Relaxed surfaces of BaSe8Sc8As2 (P2/m)

Miller indices refer to the conventional cell with roughly a = 6.7 Å, b = 3.9 Å, c = 17.2 Å, beta = 97.5°. A slab's termination, or an adsorbate's site, needn't be the most stable one. Unless it was free, the lattice is the bulk crystal's, which may come from another functional.

A (001) slab with Se2 beyond the crystal's formula (As2BaSc8Se10), relaxed in r2SCAN:
21
Lattice="3.9112 0 0 0 6.6846 0 0 0 32.8927" pbc="T T F"
Se 1.956 1.048 7.904
Se 0 4.376 7.99
Sc 0 2.1 9.229
Sc 1.956 5.533 9.303
Se 1.956 3.281 11.069
As 0 6.612 11.065
Sc 1.956 1.027 12.624
Sc 0 4.422 12.644
Se 0 2.192 14.122
Se 1.956 5.472 14.186
Ba 0 0 16.446
Se 1.956 1.212 18.706
Se 0 4.493 18.77
Sc 0 2.263 20.248
Sc 1.956 5.658 20.268
As 0 0.073 21.828
Se 1.956 3.403 21.823
Sc 1.956 1.152 23.59
Sc 0 4.585 23.664
Se 0 2.308 24.902
Se 1.956 5.636 24.989

A (001) slab with Sc2Se6 beyond the crystal's formula (As4Ba2Sc18Se22), relaxed in r2SCAN:
46
Lattice="3.9112 0 0 0 13.3691 0 0 0 39.1655" pbc="T T F"
Se 1.956 12.698 7.8
Sc 0 13.064 9.301
Se 1.956 1.054 11.021
Se 1.956 7.755 11.025
Se 0 4.355 11.103
Se 0 11.109 11.127
Sc 1.956 5.543 12.438
Sc 0 8.738 12.411
Sc 0 2.192 12.508
Sc 1.956 12.246 12.609
Se 1.956 3.287 14.181
As 0 6.62 14.167
Se 1.956 9.973 14.168
As 0 13.336 14.204
Sc 1.956 1.05 15.81
Sc 0 4.438 15.793
Sc 1.956 7.715 15.76
Sc 0 11.115 15.811
Se 0 8.88 17.241
Se 0 2.213 17.273
Se 1.956 5.488 17.311
Se 1.956 12.168 17.331
Ba 0 0.006 19.598
Ba 0 6.679 19.567
Se 1.956 7.886 21.835
Se 1.956 1.197 21.854
Se 0 4.471 21.892
Se 0 11.173 21.924
Sc 0 2.246 23.372
Sc 1.956 5.635 23.356
Sc 0 8.939 23.354
Sc 1.956 12.339 23.405
As 0 0.065 24.998
Se 1.956 3.397 24.984
As 0 6.718 24.962
Se 1.956 10.081 24.997
Sc 1.956 7.808 26.556
Sc 1.956 1.141 26.728
Sc 0 4.493 26.657
Sc 0 11.315 26.755
Se 0 8.944 28.038
Se 0 2.33 28.063
Se 1.956 5.63 28.144
Se 1.956 12.299 28.14
Sc 0 6.99 29.864
Se 1.956 7.355 31.366

A (001) slab with As2Sc8Se8 beyond the crystal's formula (As4BaSc16Se16), relaxed in r2SCAN:
37
Lattice="3.9112 0 0 0 6.6846 0 0 0 45.4683" pbc="T T F"
Se 1.956 3.323 7.886
Se 0 6.652 7.968
Sc 0 4.379 9.223
Sc 1.956 1.116 9.277
As 0 2.204 11.032
Se 1.956 5.538 11.063
Sc 1.956 3.252 12.543
Sc 0 0.028 12.614
Se 1.956 1.082 14.186
Se 0 4.419 14.19
Sc 0 2.124 15.777
Sc 1.956 5.591 15.822
Se 1.956 3.303 17.324
As 0 6.637 17.355
Sc 1.956 1.047 18.943
Sc 0 4.44 18.944
Se 0 2.208 20.407
Se 1.956 5.488 20.473
Ba 0 0 22.734
Se 1.956 1.197 24.995
Se 0 4.477 25.061
Sc 0 2.244 26.524
Sc 1.956 5.637 26.525
As 0 0.048 28.113
Se 1.956 3.381 28.144
Sc 1.956 1.093 29.646
Sc 0 4.561 29.691
Se 0 2.266 31.278
Se 1.956 5.602 31.283
Sc 1.956 3.433 32.926
Sc 0 6.656 32.854
Se 1.956 1.147 34.405
As 0 4.48 34.436
Sc 0 2.306 36.246
Sc 1.956 5.569 36.192
Se 0 0.032 37.501
Se 1.956 3.362 37.582
